Relaxed crystal structures

K3Ca(PO4)2 (C2/m), relaxed in r2SCAN:
{"group": "C2/m", "cell": {"a": 9.921, "b": 5.69, "c": 7.366, "beta": 96.01}, "sites": [["K", "2a", 0, 0, 0], ["K", "4i", 0.3292, 0, 0.3086], ["Ca", "2c", 0, 0, 0.5], ["P", "4i", 0.3468, 0, 0.7558], ["O", "4i", 0.1914, 0, 0.7158], ["O", "4i", 0.3761, 0, 0.9678], ["O", "8j", 0.0929, 0.279, 0.3242]]}

Li2MgMn3O8 (R-3m), relaxed in r2SCAN:
{"group": "R-3m", "cell": {"a": 5.711, "c": 14.505}, "sites": [["Mg", "3a", 0, 0, 0], ["Mn", "9d", 0.5, 0, 0.5], ["Li", "6c", 0, 0, 0.384], ["O", "6c", 0, 0, 0.2367], ["O", "18h", 0.1522, -0.1522, 0.0952]]}

Li2NiMn3O8 (R-3m), relaxed in r2SCAN:
{"group": "R-3m", "cell": {"a": 5.706, "c": 14.393}, "sites": [["Ni", "3a", 0, 0, 0], ["Mn", "9d", 0.5, 0, 0.5], ["Li", "6c", 0, 0, 0.3803], ["O", "6c", 0, 0, 0.2372], ["O", "18h", 0.1517, -0.1517, 0.0945]]}

Li2Mn3CrO8 (C2/m), relaxed in r2SCAN:
{"group": "C2/m", "cell": {"a": 10.368, "b": 5.697, "c": 5.756, "beta": 125.73}, "sites": [["Cr", "2a", 0, 0, 0], ["Mn", "2c", 0, 0, 0.5], ["Mn", "4f", 0.25, 0.25, 0.5], ["Li", "4i", 0.3861, 0, 0.1407], ["O", "4i", 0.2598, 0, 0.7264], ["O", "4i", 0.2364, 0, 0.2625], ["O", "8j", 0.024, 0.2282, 0.2818]]}

Cd2Mn3CrO8 (R-3), relaxed in r2SCAN:
{"group": "R-3", "cell": {"a": 6.136, "c": 15.071}, "sites": [["Cr", "3a", 0, 0, 0], ["Mn", "9d", 0.5, 0, 0.5], ["Cd", "6c", 0, 0, 0.3703], ["O", "6c", 0, 0, 0.2255], ["O", "18f", 0.1847, -0.1022, 0.0839]]}

Zn2Mn3OsO8 (R-3m), relaxed in r2SCAN:
{"group": "R-3m", "cell": {"a": 5.99, "c": 15.035}, "sites": [["Os", "3a", 0, 0, 0], ["Mn", "9d", 0.5, 0, 0.5], ["Zn", "6c", 0, 0, 0.3651], ["O", "6c", 0, 0, 0.2321], ["O", "18h", 0.1549, -0.1549, 0.0793]]}

Zn2Mn3RuO8 (P-1), relaxed in r2SCAN:
{"group": "P-1", "cell": {"a": 5.946, "b": 5.929, "c": 5.982, "alpha": 60.41, "beta": 60, "gamma": 60.75}, "sites": [["Ru", "1a", 0, 0, 0], ["Mn", "1d", 0.5, 0, 0], ["Mn", "1c", 0, 0.5, 0], ["Mn", "1b", 0, 0, 0.5], ["Zn", "2i", 0.3677, 0.3715, 0.374], ["O", "2i", 0.2356, 0.2294, 0.2358], ["O", "2i", -0.2296, 0.2729, 0.2055], ["O", "2i", 0.2022, -0.2272, 0.2741], ["O", "2i", 0.2732, 0.2185, -0.2276]]}

Zn2NiMn3O8 (C2/m), relaxed in r2SCAN:
{"group": "C2/m", "cell": {"a": 10.261, "b": 5.939, "c": 5.952, "beta": 126.78}, "sites": [["Ni", "2a", 0, 0, 0], ["Mn", "2c", 0, 0, 0.5], ["Mn", "4f", 0.25, 0.25, 0.5], ["Zn", "4i", 0.3752, 0, 0.1482], ["O", "4i", 0.2305, 0, 0.7429], ["O", "4i", 0.245, 0, 0.2914], ["O", "8j", 0.0133, 0.2241, 0.2801]]}

CuCd2Mn3O8 (P-1), relaxed in r2SCAN:
{"group": "P-1", "cell": {"a": 6.307, "b": 6.071, "c": 6.134, "alpha": 60.03, "beta": 59.12, "gamma": 57.98}, "sites": [["Mn", "1a", 0, 0, 0], ["Cu", "1d", 0.5, 0, 0], ["Mn", "1c", 0, 0.5, 0], ["Mn", "1b", 0, 0, 0.5], ["Cd", "2i", 0.3675, 0.351, 0.3702], ["O", "2i", 0.2072, 0.2242, 0.229], ["O", "2i", -0.2081, 0.2765, 0.1758], ["O", "2i", 0.1563, -0.2109, 0.2727], ["O", "2i", 0.262, 0.1622, -0.1996]]}

CuZn2Mn3O8 (P-1), relaxed in r2SCAN:
{"group": "P-1", "cell": {"a": 5.985, "b": 5.873, "c": 5.964, "alpha": 59.58, "beta": 58.96, "gamma": 59.05}, "sites": [["Mn", "1a", 0, 0, 0], ["Cu", "1d", 0.5, 0, 0], ["Mn", "1c", 0, 0.5, 0], ["Mn", "1b", 0, 0, 0.5], ["Zn", "2i", 0.3608, 0.3645, 0.3732], ["O", "2i", 0.2245, 0.232, 0.2378], ["O", "2i", -0.2267, 0.2666, 0.2], ["O", "2i", 0.1833, -0.2248, 0.2651], ["O", "2i", 0.2526, 0.1999, -0.2193]]}

CuZn2Mn3O8 (C2/m), relaxed in r2SCAN:
{"group": "C2/m", "cell": {"a": 10.589, "b": 5.765, "c": 5.759, "beta": 123.78}, "sites": [["Cu", "2a", 0, 0, 0], ["Mn", "2c", 0, 0, 0.5], ["Mn", "4f", 0.25, 0.25, 0.5], ["Zn", "4i", 0.3745, 0, 0.133], ["O", "4i", 0.2243, 0, 0.7125], ["O", "4i", 0.257, 0, 0.2967], ["O", "8j", 0.0039, 0.2242, 0.2627]]}

Mg2NiMn3O8 (C2/m), relaxed in r2SCAN:
{"group": "C2/m", "cell": {"a": 10.269, "b": 5.942, "c": 5.97, "beta": 126.47}, "sites": [["Ni", "2a", 0, 0, 0], ["Mn", "2c", 0, 0, 0.5], ["Mn", "4f", 0.25, 0.25, 0.5], ["Mg", "4i", 0.3749, 0, 0.1476], ["O", "4i", 0.2286, 0, 0.7437], ["O", "4i", 0.2454, 0, 0.2924], ["O", "8j", 0.0143, 0.2247, 0.2817]]}
